Relaxed point defects in In2CdGeN4 (Pmn21)

Each is one defect in a periodic cell, named by the atoms that it adds and removes. Nearby atoms may have rearranged, and its site needn't be the most stable one. Unless it was free, the lattice is the bulk crystal's, which may come from another functional.

One N vacancy (Cd8Ge8In16N31, net moment 0.4 μB), relaxed in r2SCAN:
63
Lattice="-6.9927 -5.8777 5.5828 -6.9927 5.8777 5.5828 -27.9706 0 11.1655" pbc="T T T"
In -5.203 -1.03 2.81
N -5.001 1.034 3.427
N -6.993 -1.798 3.686
Ge -6.993 -1.886 5.544
Cd -10.488 -1.995 5.604
In -12.24 1.02 5.584
In -8.721 1.035 5.582
Ge -6.993 3.993 5.568
N -12.456 -1.026 6.225
N -8.516 -1.026 6.197
N -8.519 4.858 6.215
N -10.484 -4.079 6.507
N -10.483 1.799 6.506
Cd -13.985 -3.884 8.392
In -19.344 -1.083 8.373
In -15.771 -1.032 8.377
In -12.2 -1.032 8.377
Ge -17.503 1.87 8.364
Cd -13.985 1.983 8.401
N -17.54 -2.182 8.9
N -17.51 3.666 8.91
N -15.977 -4.844 9.01
N -19.032 0.978 9.008
N -15.963 1.027 9.006
N -12.007 1.027 9.006
N -13.985 -1.794 9.289
Cd -24.484 -1.998 11.177
Cd -17.472 -1.998 11.177
Ge -20.978 -1.886 11.228
In -26.237 1.033 11.159
In -22.714 1.043 11.165
In -19.241 1.043 11.165
In -15.719 1.033 11.159
Ge -20.978 3.99 11.163
N -20.978 -3.679 11.677
N -20.978 2.201 11.703
N -26.444 -1.02 11.797
N -22.51 -1.021 11.8
N -19.446 -1.021 11.8
N -22.507 4.851 11.808
N -24.48 -4.079 12.089
N -24.479 1.799 12.09
Ge -31.446 1.903 13.947
Ge -24.495 1.903 13.947
Cd -27.971 -3.868 13.97
In -29.72 -1.015 13.953
In -26.221 -1.015 13.953
In -22.767 -1.03 13.975
Cd -27.971 2.097 13.968
N -31.438 -2.212 14.493
N -31.408 3.696 14.483
N -29.916 -4.9 14.591
N -29.897 1.061 14.586
N -26.044 1.061 14.586
N -27.971 -1.795 14.887
In -33.235 1.035 16.747
In -29.716 1.02 16.75
Cd -31.468 -1.995 16.769
N -34.963 -3.667 17.275
N -34.963 2.207 17.283
N -33.44 -1.026 17.363
In -36.598 -1.083 19.539
Ge -38.438 1.87 19.53
